Relaxed structures from a DFT study of a regular Si-O bond near the interface of SiO2 on Si(001)

They can include metastable forms and reference structures, such as a clean host or a free molecule. Learned potentials proposed many of the starting structures, and made any amorphous part.

A reaction's end (H8O86Si166), relaxed in r2SCAN:
260
Lattice="12.1738 0 0 0 12.1738 0 -0.3008 0.1299 29.8115" pbc="T T T"
O 0.97 8.329 0
O 5.977 6.07 0.103
Si 9.36 11.253 0.11
O 3.818 1.393 0.208
Si 2.465 8.953 0.403
Si 2.268 0.927 0.537
O 10.421 10.093 0.475
Si 4.488 5.555 0.641
Si 11.73 7.682 0.631
Si 7.117 10.566 0.627
Si 5.297 1.929 0.693
Si 11.912 3.911 0.728
Si 7.465 6.614 0.674
Si 9.565 3.286 0.893
O 9.879 0.307 1.013
Si 2.327 10.985 1.678
Si 3.521 7.343 1.824
Si 6.118 0.083 1.919
Si 1.119 2.435 1.946
Si 7.206 8.589 1.93
Si 10.91 9.436 1.921
Si 8.416 4.964 2.037
Si 12.103 5.871 1.979
Si 4.824 3.738 2.071
Si 9.664 1.397 2.219
Si 4.177 11.562 3.143
Si 5.328 8.01 3.24
Si 0.517 10.419 3.161
Si 2.921 3.14 3.314
Si 1.766 6.641 3.256
Si 9.042 9.094 3.328
Si 7.806 0.69 3.433
Si 11.585 1.783 3.447
Si 6.645 4.283 3.412
Si 10.25 5.555 3.385
Si 1.124 8.55 4.54
Si 3.545 1.219 4.561
Si 5.992 6.179 4.642
Si 4.752 9.805 4.627
Si 10.877 3.678 4.692
Si 2.363 4.917 4.72
Si 8.441 10.961 4.667
Si -0.049 12.109 4.72
Si 7.203 2.48 4.789
Si 9.651 7.343 4.758
Si 1.779 0.607 6.016
Si 5.329 1.832 6.021
Si 0.52 4.304 6.046
Si 4.2 5.527 6.037
Si 11.521 7.97 6.017
Si 2.929 9.155 5.97
Si 6.594 10.368 6.01
Si 10.26 11.555 6.044
Si 9.064 3.071 6.077
Si 7.8 6.735 6.058
Si 9.666 1.226 7.396
Si 1.139 2.452 7.367
Si 4.771 3.674 7.381
Si 8.425 4.901 7.411
Si 12.097 6.134 7.388
Si 3.562 7.351 7.376
Si 7.201 8.558 7.408
Si 10.875 9.754 7.416
Si 2.353 10.963 7.379
Si 5.981 12.192 7.378
Si 7.819 0.634 8.732
Si 11.49 1.853 8.742
Si 2.951 3.074 8.739
Si 10.266 5.52 8.746
Si 1.748 6.722 8.746
Si 4.166 11.569 8.747
Si 6.596 4.268 8.756
Si 5.383 7.935 8.765
Si 9.039 9.142 8.771
Si 0.526 10.389 8.756
Si -0.082 0.047 10.116
Si 3.554 1.241 10.092
Si 7.227 2.453 10.111
Si 10.891 3.689 10.103
Si 2.363 4.894 10.111
Si 5.979 6.088 10.13
Si 9.63 7.301 10.134
Si 1.116 8.543 10.093
Si 4.776 9.76 10.115
Si 8.429 10.994 10.101
Si 5.386 1.839 11.444
Si 2.94 9.131 11.444
Si 1.736 0.654 11.482
Si 9.057 3.097 11.463
Si 0.558 4.27 11.473
Si 4.161 5.489 11.517
Si 7.808 6.673 11.506
Si 11.471 7.92 11.458
Si 6.601 10.389 11.459
Si 10.252 11.621 11.458
Si 9.678 1.295 12.822
Si 4.8 3.633 12.845
Si -0.045 6.095 12.812
Si 7.176 8.542 12.785
Si 10.822 9.759 12.77
Si 2.32 10.953 12.77
Si 5.986 12.214 12.825
Si 1.175 2.474 12.893
Si 8.437 4.857 12.915
Si 3.523 7.339 12.855
Si 8.976 9.188 14.118
Si 0.488 10.316 14.096
Si 4.129 11.543 14.131
Si 7.823 0.74 14.151
Si 11.488 1.899 14.225
Si 10.343 5.502 14.19
Si 5.365 7.969 14.169
Si 3.044 2.998 14.279
Si 6.569 4.224 14.276
Si 1.727 6.686 14.251
Si 9.695 7.389 15.438
Si 8.363 11.06 15.43
Si -0.111 12.143 15.431
Si 5.973 6.159 15.501
Si 3.58 1.091 15.629
Si 2.502 4.874 15.593
Si 1.034 8.531 15.563
Si 4.757 9.771 15.551
Si 7.138 2.384 15.732
Si 10.918 3.714 15.654
Si 7.933 6.577 16.683
Si 10.269 11.418 16.733
Si 1.768 0.09 16.815
Si 2.813 9.336 16.824
Si 6.429 10.925 16.76
Si 8.871 3.532 16.883
Si 0.694 4.318 16.937
Si 11.227 8.437 16.887
Si 5.532 1.044 16.992
Si 4.296 5.553 17.014
O 8.269 5.042 17.151
O 10.718 9.934 17.268
O 2.314 10.807 17.33
O 0.481 5.785 17.621
H 4.79 4.332 17.718
H 10.02 0.126 17.904
O 7.849 7.604 17.957
O 1.269 0.75 18.218
O 1.041 3.334 18.198
O 3.039 8.397 18.164
O 6.889 10.157 18.15
O 9.192 3.03 18.413
O 11.296 7.786 18.384
Si 4.131 7.284 18.643
Si 11.706 6.297 18.826
Si 7.006 8.685 18.813
O 10.424 5.324 18.865
O 5.513 8.085 18.928
Si 1.592 2.083 19.055
Si 4.618 1.345 19.199
O 3.204 2.186 19.242
Si 9.671 4.078 19.563
O 4.343 12.018 19.797
O 3.736 6.702 20.135
O 5.638 2.133 20.185
O 0.336 6.299 20.206
O 7.752 8.865 20.228
H 9.254 7.121 20.286
O 8.416 4.607 20.408
O 0.802 1.967 20.465
O 10.751 3.366 20.492
H 2.16 10.988 20.591
O 6.105 5.74 20.78
H 9.73 6.97 20.827
H 2.475 7.835 21.025
Si 3.485 11.391 21.05
O 8.024 1.494 21.082
O 8.694 11.163 21.131
O 10.61 0.843 21.162
Si 11.549 2.173 21.197
Si 4.739 6.36 21.39
Si 6.564 2.038 21.507
Si 7.297 4.925 21.507
Si 8.118 9.715 21.555
Si 9.115 0.447 21.66
Si 0.574 6.932 21.669
O 1.789 7.991 21.686
O 4.258 10.119 21.684
O 6.731 3.53 22.112
O 11.428 7.709 22.144
O 3.359 0.363 22.192
O 5.088 7.71 22.194
O 4.047 5.244 22.327
O 6.756 9.818 22.406
O 9.243 9.047 22.483
O 5.874 1.083 22.631
O 0.82 5.657 22.637
Si 5.254 9.264 22.611
O 11.789 2.647 22.724
O 7.808 5.837 22.747
Si 4.346 1.141 23.202
O 3.909 2.691 23.172
O 10.007 4.595 23.205
Si 10.42 8.274 23.249
O 9.023 0.539 23.275
Si 3.906 4.238 23.588
Si 11.02 3.515 23.855
Si 8.977 5.666 23.854
O 9.745 7.063 24.101
Si 1.099 5.307 24.18
O 4.96 9.422 24.205
O 2.493 4.525 24.305
O 11.271 9.205 24.266
O 11.292 0.238 24.476
Si 9.845 0.943 24.597
O 4.245 0.452 24.672
O 10.101 2.532 24.747
O -0.06 4.313 24.739
O 5.073 4.505 24.687
O 1.131 6.677 25.022
O 1.693 11.99 24.972
O 4.81 7.045 25.133
O 8.402 5.124 25.256
Si 5.432 8.501 25.458
O 7.06 8.5 25.605
Si 0.219 12.168 25.621
Si 3.09 12.278 25.756
O 9.053 0.459 25.897
Si 4.961 5.614 25.863
Si 11.175 9.402 25.878
O 9.584 9.434 26.145
O -0.249 10.775 26.344
Si 1.123 7.386 26.473
O 2.265 8.533 26.489
O 0.317 1.339 26.561
Si 8.058 9.269 26.634
O 2.915 1.399 26.724
Si 7.765 5.08 26.734
O 11.871 8.148 26.651
O 3.327 11.009 26.725
O 3.695 5.245 26.776
O 6.297 5.752 26.751
O 7.442 10.758 26.818
O 4.821 8.964 26.889
O 7.473 3.557 27.176
Si 8.267 12.102 27.183
Si 3.327 9.483 27.252
Si 1.565 1.936 27.453
O 1.757 3.556 27.613
O 1.397 6.215 27.58
O 7.258 1.042 27.756
Si 2.485 5.011 27.81
O 8.746 5.882 27.75
O 8.139 8.47 28.036
Si 7.285 2.524 28.397
O 9.316 11.735 28.358
Si 8.735 7.153 28.791
O 3.015 9.387 28.84
O 1.277 1.214 28.877
H -0.162 4.279 29.13
O 5.892 2.628 29.237
H 6.028 10.482 29.195
O 8.561 2.796 29.345
O 3.157 5.16 29.279
O 10.265 7.434 29.317

A reaction's end (H8O86Si166), relaxed in r2SCAN:
260
Lattice="12.1738 0 0 0 12.1738 0 -0.3008 0.1299 29.8115" pbc="T T T"
O 0.971 8.332 0.002
O 5.978 6.072 0.105
Si 9.361 11.255 0.112
O 3.819 1.395 0.21
Si 2.466 8.955 0.405
Si 2.269 0.929 0.538
O 10.421 10.095 0.477
Si 4.489 5.557 0.643
Si 11.731 7.684 0.632
Si 7.117 10.568 0.629
Si 5.297 1.931 0.695
Si 11.913 3.913 0.73
Si 7.466 6.616 0.676
Si 9.566 3.288 0.894
O 9.88 0.309 1.015
Si 2.328 10.987 1.68
Si 3.522 7.345 1.825
Si 6.119 0.085 1.921
Si 1.12 2.437 1.948
Si 7.207 8.591 1.932
Si 10.911 9.438 1.923
Si 8.417 4.966 2.039
Si 12.104 5.873 1.981
Si 4.825 3.74 2.073
Si 9.665 1.399 2.22
Si 4.178 11.564 3.145
Si 5.329 8.012 3.242
Si 0.518 10.421 3.163
Si 2.921 3.143 3.316
Si 1.767 6.644 3.258
Si 9.043 9.096 3.33
Si 7.807 0.692 3.434
Si 11.586 1.785 3.449
Si 6.646 4.285 3.414
Si 10.252 5.557 3.387
Si 1.125 8.552 4.541
Si 3.546 1.222 4.563
Si 5.993 6.181 4.644
Si 4.753 9.807 4.629
Si 10.878 3.68 4.694
Si 2.364 4.919 4.722
Si 8.442 10.963 4.669
Si -0.048 12.112 4.722
Si 7.204 2.482 4.791
Si 9.653 7.345 4.759
Si 1.78 0.609 6.018
Si 5.331 1.835 6.022
Si 0.521 4.307 6.047
Si 4.201 5.529 6.039
Si 11.522 7.973 6.018
Si 2.93 9.157 5.972
Si 6.595 10.37 6.012
Si 10.261 11.557 6.046
Si 9.065 3.073 6.079
Si 7.801 6.737 6.06
Si 9.667 1.228 7.398
Si 1.14 2.454 7.369
Si 4.773 3.676 7.383
Si 8.427 4.903 7.413
Si 12.098 6.136 7.39
Si 3.564 7.354 7.378
Si 7.202 8.56 7.41
Si 10.877 9.756 7.418
Si 2.355 10.965 7.381
Si 5.983 12.194 7.38
Si 7.82 0.636 8.733
Si 11.491 1.855 8.744
Si 2.952 3.077 8.741
Si 10.267 5.522 8.748
Si 1.749 6.725 8.748
Si 4.168 11.572 8.749
Si 6.597 4.27 8.758
Si 5.385 7.938 8.767
Si 9.04 9.145 8.773
Si 0.528 10.392 8.758
Si -0.081 0.05 10.117
Si 3.555 1.244 10.094
Si 7.229 2.455 10.113
Si 10.892 3.691 10.105
Si 2.364 4.897 10.113
Si 5.981 6.091 10.132
Si 9.632 7.303 10.136
Si 1.118 8.546 10.095
Si 4.777 9.763 10.117
Si 8.43 10.996 10.103
Si 5.388 1.842 11.446
Si 2.942 9.133 11.446
Si 1.738 0.656 11.484
Si 9.058 3.1 11.465
Si 0.559 4.273 11.475
Si 4.162 5.492 11.518
Si 7.809 6.675 11.508
Si 11.473 7.922 11.46
Si 6.603 10.392 11.461
Si 10.254 11.623 11.46
Si 9.679 1.298 12.824
Si 4.801 3.635 12.847
Si -0.044 6.097 12.815
Si 7.177 8.544 12.788
Si 10.823 9.761 12.772
Si 2.321 10.956 12.772
Si 5.987 12.217 12.828
Si 1.176 2.477 12.895
Si 8.439 4.86 12.918
Si 3.525 7.341 12.857
Si 8.978 9.19 14.12
Si 0.489 10.318 14.098
Si 4.13 11.545 14.133
Si 7.824 0.743 14.154
Si 11.49 1.902 14.227
Si 10.345 5.504 14.192
Si 5.366 7.972 14.171
Si 3.046 3 14.281
Si 6.571 4.226 14.278
Si 1.729 6.688 14.253
Si 9.696 7.391 15.44
Si 8.365 11.063 15.432
Si -0.11 12.146 15.432
Si 5.974 6.162 15.503
Si 3.581 1.093 15.63
Si 2.503 4.876 15.594
Si 1.036 8.533 15.565
Si 4.759 9.774 15.553
Si 7.139 2.387 15.734
Si 10.919 3.717 15.656
Si 7.934 6.579 16.686
Si 10.271 11.42 16.734
Si 1.769 0.093 16.817
Si 2.815 9.339 16.826
Si 6.431 10.928 16.763
Si 8.872 3.535 16.885
Si 0.696 4.321 16.94
Si 11.23 8.439 16.887
Si 5.534 1.047 16.994
Si 4.297 5.556 17.015
O 8.27 5.044 17.154
O 10.722 9.937 17.269
O 2.316 10.81 17.332
O 0.483 5.789 17.622
H 4.791 4.335 17.721
H 10.023 0.127 17.906
O 7.85 7.607 17.959
O 1.269 0.754 18.219
O 1.042 3.339 18.201
O 3.04 8.4 18.166
O 6.89 10.16 18.153
O 9.193 3.033 18.415
O 11.299 7.789 18.385
Si 4.131 7.287 18.646
Si 11.708 6.299 18.827
Si 7.006 8.687 18.816
O 10.427 5.326 18.865
O 5.513 8.086 18.931
Si 1.593 2.086 19.057
Si 4.619 1.347 19.201
O 3.205 2.188 19.244
Si 9.672 4.081 19.564
O 4.345 12.021 19.799
O 3.736 6.704 20.136
O 5.638 2.136 20.187
O 0.338 6.301 20.207
O 7.754 8.865 20.23
H 9.265 7.125 20.273
O 8.417 4.613 20.408
O 0.803 1.969 20.467
O 10.751 3.369 20.495
H 2.159 10.992 20.591
O 6.104 5.741 20.782
H 9.733 6.981 20.823
H 2.471 7.846 21.029
O 8.024 1.494 21.083
O 8.697 11.163 21.134
Si 3.485 11.393 21.051
O 10.611 0.845 21.163
Si 11.55 2.176 21.199
Si 4.738 6.362 21.391
Si 6.566 2.041 21.509
Si 7.298 4.928 21.508
Si 8.118 9.716 21.557
Si 9.116 0.448 21.661
Si 0.573 6.933 21.672
O 1.787 7.993 21.692
O 4.255 10.12 21.685
O 6.735 3.533 22.113
O 11.423 7.707 22.145
O 3.36 0.365 22.194
O 5.089 7.712 22.195
O 4.046 5.247 22.329
O 6.754 9.823 22.405
O 9.239 9.047 22.489
O 5.875 1.086 22.633
O 0.818 5.659 22.64
Si 5.253 9.267 22.612
O 11.789 2.649 22.727
O 7.81 5.84 22.747
Si 4.347 1.144 23.203
O 3.91 2.694 23.172
O 10.007 4.597 23.207
O 9.023 0.542 23.276
Si 10.419 8.274 23.252
Si 3.905 4.24 23.589
Si 11.02 3.516 23.857
Si 8.977 5.667 23.856
O 9.746 7.064 24.106
Si 1.099 5.308 24.183
O 4.961 9.425 24.206
O 2.491 4.525 24.306
O 11.272 9.206 24.267
O 11.292 0.239 24.477
Si 9.845 0.945 24.599
O 4.246 0.454 24.674
O 10.101 2.534 24.75
O -0.06 4.314 24.742
O 5.072 4.507 24.689
O 1.132 6.678 25.025
O 1.694 11.993 24.973
O 4.81 7.047 25.134
O 8.399 5.125 25.257
Si 5.432 8.504 25.459
O 7.061 8.502 25.606
Si 0.219 12.17 25.622
Si 3.091 12.28 25.757
O 9.053 0.46 25.898
Si 4.96 5.617 25.865
Si 11.176 9.404 25.879
O 9.584 9.436 26.146
O -0.248 10.777 26.345
Si 1.123 7.387 26.476
O 2.265 8.534 26.492
O 0.318 1.341 26.563
Si 8.059 9.271 26.636
O 2.916 1.401 26.726
Si 7.764 5.082 26.736
O 11.871 8.149 26.653
O 3.326 11.011 26.726
O 3.694 5.249 26.777
O 6.296 5.754 26.753
O 7.442 10.76 26.82
O 4.821 8.967 26.889
O 7.472 3.559 27.178
Si 8.267 12.103 27.184
Si 3.327 9.485 27.254
Si 1.565 1.938 27.454
O 1.757 3.558 27.615
O 1.397 6.217 27.583
O 7.259 1.043 27.758
Si 2.485 5.013 27.812
O 8.746 5.884 27.751
O 8.14 8.472 28.037
Si 7.285 2.526 28.399
O 9.316 11.737 28.359
Si 8.736 7.155 28.792
O 3.016 9.389 28.842
O 1.278 1.216 28.879
H -0.161 4.28 29.132
O 5.892 2.629 29.239
H 6.029 10.483 29.198
O 8.562 2.799 29.347
O 3.158 5.162 29.281
O 10.266 7.436 29.319

A reaction's end (H8O86Si166), relaxed in r2SCAN:
260
Lattice="12.1738 0 0 0 12.1738 0 -0.3008 0.1299 29.8115" pbc="T T T"
O 5.982 6.07 0.099
Si 9.368 11.252 0.122
O 3.821 1.395 0.212
Si 2.464 8.956 0.4
Si 2.271 0.929 0.538
O 10.43 10.092 0.48
Si 4.492 5.554 0.633
Si 11.729 7.68 0.623
Si 7.124 10.572 0.634
Si 5.297 1.931 0.702
Si 11.919 3.914 0.73
Si 7.472 6.615 0.663
Si 9.572 3.289 0.894
O 9.893 0.307 1.021
Si 2.332 10.988 1.681
Si 3.527 7.346 1.817
Si 6.124 0.088 1.926
Si 1.127 2.44 1.948
Si 7.216 8.59 1.927
Si 10.918 9.433 1.924
Si 8.425 4.971 2.034
Si 12.111 5.875 1.977
Si 4.829 3.744 2.074
Si 9.674 1.402 2.222
Si 4.183 11.57 3.147
Si 5.336 8.017 3.235
Si 0.524 10.424 3.165
Si 2.927 3.149 3.318
Si 1.774 6.65 3.255
Si 9.049 9.101 3.329
Si 7.815 0.699 3.436
Si 6.653 4.294 3.41
Si 10.259 5.564 3.385
Si 11.595 1.792 3.452
Si 1.138 8.559 4.543
Si 3.555 1.23 4.565
Si 6.004 6.191 4.639
Si 4.765 9.813 4.627
Si 10.888 3.689 4.694
Si 2.373 4.929 4.722
Si 8.454 10.971 4.669
Si -0.037 12.118 4.726
Si 7.215 2.493 4.789
Si 9.665 7.353 4.758
Si 1.792 0.618 6.024
Si 5.342 1.849 6.022
Si 0.53 4.318 6.049
Si 4.213 5.545 6.035
Si 11.534 7.983 6.019
Si 2.943 9.168 5.973
Si 6.607 10.382 6.011
Si 9.076 3.083 6.078
Si 7.813 6.747 6.056
Si 10.271 11.568 6.05
Si 5.998 0.037 7.379
Si 9.677 1.242 7.402
Si 1.153 2.467 7.371
Si 4.789 3.696 7.379
Si 8.443 4.915 7.41
Si -0.064 6.149 7.393
Si 3.58 7.367 7.379
Si 7.22 8.572 7.406
Si 10.893 9.768 7.421
Si 2.373 10.975 7.389
Si 7.829 0.657 8.742
Si 11.503 1.869 8.747
Si 2.969 3.102 8.735
Si 1.762 6.743 8.747
Si 6.615 4.288 8.756
Si 10.279 5.536 8.751
Si 5.406 7.951 8.765
Si 9.054 9.158 8.773
Si 0.543 10.406 8.765
Si 4.191 11.588 8.753
Si -0.064 0.067 10.124
Si 3.58 1.273 10.083
Si 7.239 2.482 10.124
Si 10.906 3.706 10.109
Si 2.379 4.919 10.112
Si 6.01 6.109 10.132
Si 9.646 7.319 10.139
Si 1.135 8.56 10.102
Si 4.815 9.777 10.118
Si 8.445 11.011 10.101
Si 2.974 9.156 11.434
Si 1.765 0.703 11.469
Si 5.395 1.869 11.458
Si 9.072 3.123 11.476
Si 0.573 4.297 11.475
Si 4.188 5.513 11.505
Si 7.83 6.696 11.523
Si 11.485 7.934 11.466
Si 6.638 10.399 11.479
Si 10.263 11.639 11.46
Si 2.375 11.005 12.731
Si 6.013 0.063 12.824
Si 9.684 1.312 12.825
Si -0.037 6.11 12.826
Si 3.578 7.368 12.838
Si 7.228 8.56 12.83
Si 10.836 9.776 12.772
Si 1.19 2.51 12.901
Si 4.789 3.666 12.859
Si 8.462 4.885 12.936
Si 0.532 10.388 14.019
Si 4.162 11.58 14.13
Si 7.837 0.752 14.166
Si 11.494 1.927 14.214
Si 10.37 5.508 14.239
Si 1.777 6.715 14.206
Si 5.397 7.998 14.194
Si 9.039 9.185 14.188
Si 3.029 3.064 14.32
Si 6.573 4.242 14.267
Si 1.173 8.626 15.427
Si -0.082 12.173 15.389
Si 6.01 6.17 15.506
Si 9.804 7.393 15.543
Si 8.392 11.082 15.464
Si 3.598 1.129 15.619
Si 2.462 4.957 15.642
Si 4.807 9.826 15.569
Si 7.117 2.403 15.723
Si 10.904 3.686 15.69
Si 7.978 6.568 16.698
Si 10.323 11.449 16.717
Si 1.775 0.159 16.785
Si 11.482 8.534 16.811
Si 2.856 9.424 16.826
Si 6.469 10.953 16.814
Si 8.834 3.502 16.913
Si 5.527 1.069 17.013
Si 0.6 4.455 16.977
Si 4.308 5.607 17.018
O 8.325 5.047 17.202
O 10.799 9.959 17.244
O 2.292 10.874 17.347
O 0.158 5.942 17.52
H 4.762 4.38 17.741
H 10.111 0.14 17.908
O 7.809 7.618 17.933
O 1.229 0.912 18.122
O 1.121 3.533 18.235
O 3.07 8.466 18.151
O 6.911 10.17 18.208
O 8.979 2.894 18.434
O -0.099 8.161 18.363
Si 4.133 7.333 18.648
Si 7.016 8.679 18.843
O 10.678 4.766 18.857
Si 11.419 6.241 18.878
Si 1.56 2.199 19.035
H 10.183 7.036 18.988
O 5.512 8.117 18.993
H 11.747 8.819 18.992
Si 4.583 1.353 19.218
O 3.171 2.202 19.295
Si 9.581 3.878 19.592
O 4.301 12.015 19.79
O 3.706 6.717 20.118
O 5.639 2.101 20.198
O 0.202 6.223 20.185
O 7.822 8.764 20.239
O 8.429 4.749 20.314
O 0.682 2.033 20.391
H 2.095 11.05 20.599
O 10.369 3.06 20.702
O 6.074 5.729 20.782
H 2.36 7.792 20.972
Si 3.44 11.4 21.047
O 8.029 1.366 21.074
Si 11.485 2.061 21.248
O 8.728 11.057 21.156
O 10.676 0.642 21.28
Si 4.702 6.35 21.373
Si 6.602 1.998 21.496
Si 7.317 4.942 21.457
Si 0.45 6.901 21.616
O 1.64 7.993 21.582
Si 8.085 9.641 21.574
Si 9.127 0.342 21.695
O 4.157 10.092 21.675
O 6.837 3.505 22.038
O 11.282 7.689 22.049
O 3.367 0.368 22.195
O 5.033 7.692 22.198
O 3.999 5.227 22.292
O 6.669 9.821 22.313
O 0.736 5.685 22.645
O 9.114 8.967 22.601
Si 5.185 9.254 22.586
O 5.887 1.099 22.652
O 11.816 2.603 22.739
O 7.825 5.837 22.714
Si 4.354 1.147 23.204
O 3.899 2.691 23.167
O 9.99 4.543 23.188
O 8.981 0.478 23.306
Si 10.368 8.214 23.257
Si 3.869 4.239 23.567
Si 11.013 3.478 23.846
Si 8.97 5.615 23.841
O 9.772 6.985 24.136
Si 1.056 5.307 24.173
O 11.268 9.142 24.241
O 4.94 9.426 24.187
O 2.45 4.522 24.269
O 11.277 0.214 24.473
Si 9.827 0.912 24.605
O 4.246 0.454 24.673
O 10.085 2.5 24.735
O -0.088 4.299 24.738
O 5.04 4.521 24.656
O 1.117 6.663 25.035
O 1.688 11.997 24.952
O 4.794 7.053 25.128
O 8.363 5.076 25.231
Si 5.417 8.51 25.443
O 7.045 8.509 25.588
Si 0.214 12.152 25.608
Si 3.081 12.279 25.745
Si 4.94 5.617 25.846
O 9.052 0.454 25.922
Si 11.169 9.377 25.851
O 9.575 9.435 26.109
O -0.24 10.745 26.311
Si 1.107 7.374 26.482
O 2.249 8.524 26.496
O 0.309 1.315 26.564
Si 8.055 9.268 26.616
O 2.906 1.398 26.717
Si 7.746 5.064 26.719
O 6.278 5.737 26.733
O 11.852 8.133 26.652
O 3.302 11.008 26.715
O 3.672 5.242 26.755
O 7.438 10.753 26.826
O 4.807 8.975 26.874
O 7.459 3.546 27.181
Si 3.312 9.483 27.246
Si 8.262 12.094 27.2
Si 1.556 1.928 27.45
O 1.747 3.549 27.611
O 1.385 6.208 27.594
O 8.735 5.876 27.723
O 7.255 1.032 27.78
Si 2.477 5.004 27.806
O 8.149 8.461 28.013
Si 7.283 2.52 28.408
O 9.318 11.727 28.368
Si 8.737 7.143 28.771
O 3.012 9.393 28.837
O 1.278 1.21 28.88
H -0.155 4.282 29.132
O 5.893 2.631 29.248
H 6.039 10.49 29.2
O 8.564 2.799 29.348
O 3.167 5.153 29.268
O 10.264 7.424 29.311
O 0.668 8.463 29.808
